Relaxed surfaces of SrSeO4 (I41/a)

Miller indices refer to the conventional cell with roughly a = 5.2 Å, c = 12.1 Å. A slab's termination, or an adsorbate's site, needn't be the most stable one. Unless it was free, the lattice is the bulk crystal's, which may come from another functional.

A (001) slab (20 O, 5 Se and 5 Sr atoms), relaxed in r2SCAN:
30
Lattice="5.2372 0 0 0 5.2372 0 0 0 29.3896" pbc="T T F"
O 0.701 0.13 7.705
O 4.536 2.489 7.705
Se 0 1.309 8.599
Sr 2.619 3.928 8.661
O 4.027 0.633 9.518
O 1.21 1.986 9.518
O 4 3.309 10.756
O 1.237 4.547 10.756
Sr 2.619 1.309 11.648
Se 0 3.928 11.652
O 0.611 2.696 12.557
O 4.626 5.16 12.557
O 3.225 2.692 13.79
O 2.012 5.163 13.79
Sr 0 1.309 14.695
Se 2.619 3.928 14.695
O 1.383 3.321 15.6
O 3.854 4.534 15.6
O 1.387 0.699 16.833
O 3.851 1.92 16.833
Se 2.619 1.309 17.737
Sr 0 3.928 17.741
O 3.237 0.072 18.634
O 2 2.547 18.634
O 0.677 0.099 19.872
O 4.56 2.519 19.872
Sr 2.619 3.928 20.729
Se 0 1.309 20.79
O 4.058 0.608 21.684
O 1.18 2.01 21.684

A (001) slab with O4 beyond the crystal's formula (36 O, 8 Se and 8 Sr atoms), relaxed in r2SCAN:
52
Lattice="5.2372 0 0 0 10.4744 0 0 0 32.4342" pbc="T T F"
O 1.768 4.942 9.077
O 2.106 3.787 9.25
O 3.236 1.166 10.739
O 4.58 4.043 10.752
O 3.261 6.443 10.752
O 4.636 9.282 10.753
Se 3.934 10.466 11.641
Sr 1.318 2.614 11.677
Se 3.921 5.239 11.655
Sr 1.306 7.856 11.705
O 5.142 0.67 12.56
O 2.692 4.592 12.563
O 5.145 5.897 12.562
O 2.722 9.792 12.561
O 2.69 2.004 13.792
O 5.161 3.241 13.792
O 2.693 7.236 13.801
O 5.168 8.469 13.8
Sr 1.31 0.003 14.688
Se 3.927 2.619 14.691
Sr 1.308 5.234 14.699
Se 3.928 7.856 14.698
O 4.538 1.386 15.596
O 3.316 3.849 15.599
O 4.539 6.624 15.603
O 3.319 9.09 15.601
O 1.919 1.384 16.834
O 0.698 3.85 16.832
O 1.921 6.625 16.836
O 0.7 9.088 16.838
Se 1.309 2.618 17.736
Sr 3.929 5.24 17.735
Se 1.31 7.856 17.743
Sr 3.927 10.471 17.747
O 0.069 2.005 18.634
O 2.544 3.239 18.634
O 0.076 7.233 18.642
O 2.548 8.47 18.642
O 2.515 0.682 19.874
O 0.092 4.577 19.872
O 2.545 5.882 19.871
O 0.095 9.804 19.874
Sr 3.931 2.619 20.729
Se 1.303 0.008 20.793
Se 1.316 5.236 20.78
Sr 3.919 7.86 20.757
O 0.601 1.192 21.682
O 1.976 4.031 21.682
O 0.657 6.431 21.683
O 2.001 9.309 21.695
O 3.131 6.687 23.184
O 3.469 5.533 23.357

A (001) slab with O4 beyond the crystal's formula (36 O, 8 Se and 8 Sr atoms), relaxed in r2SCAN:
52
Lattice="5.2372 0 0 0 10.4744 0 0 0 32.4342" pbc="T T F"
O 1.796 4.802 8.801
O 2.102 3.693 9.179
O 3.24 1.174 10.743
O 4.611 4.062 10.743
O 3.237 6.432 10.748
O 4.635 9.287 10.751
Se 3.922 5.242 11.646
Se 3.935 10.47 11.642
Sr 1.315 2.613 11.687
Sr 1.308 7.859 11.707
O 5.144 0.669 12.562
O 2.706 4.575 12.56
O 5.138 5.91 12.561
O 2.722 9.796 12.559
O 2.691 2.002 13.796
O 5.163 3.24 13.794
O 2.692 7.236 13.8
O 5.167 8.472 13.802
Sr 1.31 0.002 14.691
Se 3.928 2.619 14.693
Sr 1.309 5.235 14.695
Se 3.928 7.856 14.698
O 4.54 1.387 15.598
O 3.317 3.851 15.599
O 4.539 6.623 15.602
O 3.317 9.088 15.601
O 1.921 1.386 16.833
O 0.698 3.851 16.832
O 1.92 6.624 16.835
O 0.697 9.087 16.836
Se 1.309 2.619 17.736
Sr 3.929 5.239 17.74
Se 1.309 7.855 17.741
Sr 3.927 10.472 17.744
O 0.07 2.002 18.633
O 2.545 3.238 18.634
O 0.074 7.234 18.64
O 2.546 8.473 18.639
O 2.516 0.678 19.875
O 0.099 4.565 19.874
O 2.531 5.899 19.875
O 0.093 9.805 19.872
Sr 3.929 2.615 20.727
Sr 3.922 7.862 20.747
Se 1.302 0.005 20.792
Se 1.315 5.232 20.788
O 0.602 1.188 21.684
O 2 4.043 21.686
O 0.626 6.412 21.691
O 1.997 9.301 21.691
O 3.136 6.782 23.255
O 3.441 5.672 23.633

A (001) slab with O4 beyond the crystal's formula (36 O, 8 Se and 8 Sr atoms, net moment 4 μB), relaxed in r2SCAN:
52
Lattice="5.2372 0 0 0 10.4744 0 0 0 32.4342" pbc="T T F"
O 1.636 4.508 8.364
O 1.962 3.552 9.02
O 3.238 1.175 10.742
O 4.634 4.068 10.745
O 3.215 6.412 10.741
O 4.632 9.287 10.748
Se 3.923 5.24 11.641
Se 3.933 10.471 11.641
Sr 1.312 2.615 11.697
Sr 1.31 7.858 11.712
O 5.143 0.67 12.56
O 2.716 4.561 12.56
O 5.129 5.922 12.561
O 2.721 9.799 12.559
O 2.693 1.999 13.798
O 5.165 3.238 13.797
O 2.69 7.237 13.801
O 5.165 8.476 13.803
Sr 1.31 0.001 14.692
Se 3.929 2.619 14.695
Sr 1.308 5.236 14.691
Se 3.927 7.856 14.699
O 4.541 1.387 15.6
O 3.317 3.851 15.599
O 4.539 6.623 15.602
O 3.315 9.087 15.603
O 1.923 1.387 16.832
O 0.699 3.851 16.832
O 1.92 6.623 16.835
O 0.696 9.087 16.834
Se 1.31 2.619 17.735
Sr 3.929 5.238 17.743
Se 1.308 7.855 17.74
Sr 3.927 10.473 17.742
O 0.072 1.998 18.631
O 2.547 3.237 18.633
O 0.072 7.236 18.638
O 2.544 8.476 18.636
O 2.517 0.676 19.875
O 0.108 4.552 19.874
O 2.521 5.913 19.874
O 0.094 9.804 19.875
Sr 3.927 2.616 20.722
Sr 3.925 7.86 20.737
Se 1.304 0.004 20.794
Se 1.314 5.235 20.793
O 0.605 1.187 21.686
O 2.022 4.062 21.693
O 0.603 6.407 21.689
O 2 9.299 21.693
O 3.275 6.922 23.415
O 3.601 5.967 24.07

A (001) slab with Se2O2 beyond the crystal's formula (18 O, 6 Se and 4 Sr atoms), relaxed in r2SCAN:
28
Lattice="5.2372 0 0 0 5.2372 0 0 0 30.6234" pbc="T T F"
Se 5.02 2.227 8.329
O 4.29 0.829 8.797
O 1.352 2.145 8.844
O 4.261 3.296 9.75
Sr 2.768 1.341 10.773
Se 0.301 4.012 10.815
O 0.642 2.632 11.701
O 4.549 4.999 11.724
O 1.995 5.09 12.816
O 3.225 2.623 12.938
Sr 0.027 1.281 13.79
Se 2.612 3.895 13.783
O 1.363 3.33 14.694
O 3.819 4.546 14.691
O 1.419 0.691 15.933
O 3.874 1.907 15.93
Se 2.625 1.342 16.84
Sr 5.21 3.956 16.833
O 2.013 2.614 17.685
O 3.243 0.148 17.807
O 0.689 0.238 18.899
O 4.595 2.605 18.923
Se 4.936 1.225 19.808
Sr 2.469 3.896 19.85
O 0.976 1.941 20.874
O 3.885 3.092 21.779
O 0.947 4.408 21.827
Se 0.217 3.011 22.294

A (001) slab with Se4O6 beyond the crystal's formula (38 O, 12 Se and 8 Sr atoms), relaxed in r2SCAN:
58
Lattice="7.4065 0 0 0 7.4065 0 0 0 30.6234" pbc="T T F"
Se 1.291 1.593 8.215
Se 5.257 5.529 8.243
O 7.089 1.57 8.41
O 3.746 5.086 8.73
O 6.328 4.39 8.762
O 1.884 0.245 8.93
O 5.507 6.811 9.651
O 1.545 2.982 9.773
O 4.091 2.09 9.934
Sr 6.393 2.717 10.657
Sr 3.111 6.463 10.731
Se 2.842 2.627 10.82
Se 6.823 6.336 10.8
O 3.151 4.016 11.626
O 6.814 0.358 11.67
O 5.95 5.18 11.655
O 2.316 1.387 11.753
O 0.455 3.303 12.844
O 1.352 5.897 12.779
O 5.027 2.217 12.898
O 4.166 7.009 12.962
Se 0.922 4.611 13.729
Sr 0.876 0.897 13.781
Se 4.605 0.926 13.832
Sr 4.668 4.61 13.804
O 2.227 4.181 14.633
O 5.916 0.519 14.741
O 3.302 1.381 14.728
O 7.05 5.085 14.656
O 4.104 6.026 15.895
O 1.49 6.887 15.882
O 0.357 2.321 15.968
O 5.179 3.226 15.99
Sr 2.738 2.796 16.819
Se 2.801 6.48 16.791
Sr 6.531 6.509 16.843
Se 6.485 2.796 16.894
O 3.24 0.397 17.662
O 2.38 5.189 17.725
O 6.054 1.51 17.844
O 6.951 4.104 17.779
O 5.091 6.019 18.87
O 1.457 2.226 18.969
O 4.255 3.391 18.997
O 0.592 7.048 18.954
Se 0.583 1.07 19.823
Se 4.564 4.779 19.803
Sr 4.295 0.943 19.892
Sr 1.014 4.689 19.966
O 3.316 5.316 20.689
O 5.861 4.424 20.851
O 1.899 0.595 20.973
O 5.523 7.161 21.694
O 3.66 2.32 21.894
O 1.078 3.017 21.862
O 0.318 5.836 22.213
Se 2.15 1.877 22.381
Se 6.115 5.813 22.408

A (001) slab with Se2O4 beyond the crystal's formula (20 O, 6 Se and 4 Sr atoms), relaxed in r2SCAN:
30
Lattice="5.2372 0 0 0 5.2372 0 0 0 30.6234" pbc="T T F"
Se 4.965 2.127 8.123
O 4.13 0.818 8.625
O 1.284 1.966 8.573
O 4.212 3.282 9.693
O 1.394 4.472 10.006
Sr 2.627 1.281 10.638
Se 0.115 3.888 10.802
O 0.561 2.566 11.672
O 4.543 5.031 11.651
O 3.184 2.61 12.86
O 1.954 5.075 12.888
Sr 5.19 1.219 13.802
Se 2.575 3.836 13.778
O 1.35 3.217 14.69
O 3.814 4.436 14.684
O 1.35 0.598 15.933
O 3.814 1.817 15.94
Se 2.575 1.217 16.846
Sr 5.19 3.837 16.821
O 1.954 2.457 17.735
O 3.184 5.229 17.764
O 4.543 2.413 18.972
O 0.561 5.184 18.952
Se 0.115 1.27 19.822
Sr 2.627 3.9 19.985
O 1.394 1.854 20.617
O 4.212 0.663 20.931
O 4.13 3.436 21.998
O 1.284 4.585 22.05
Se 4.965 4.746 22.5
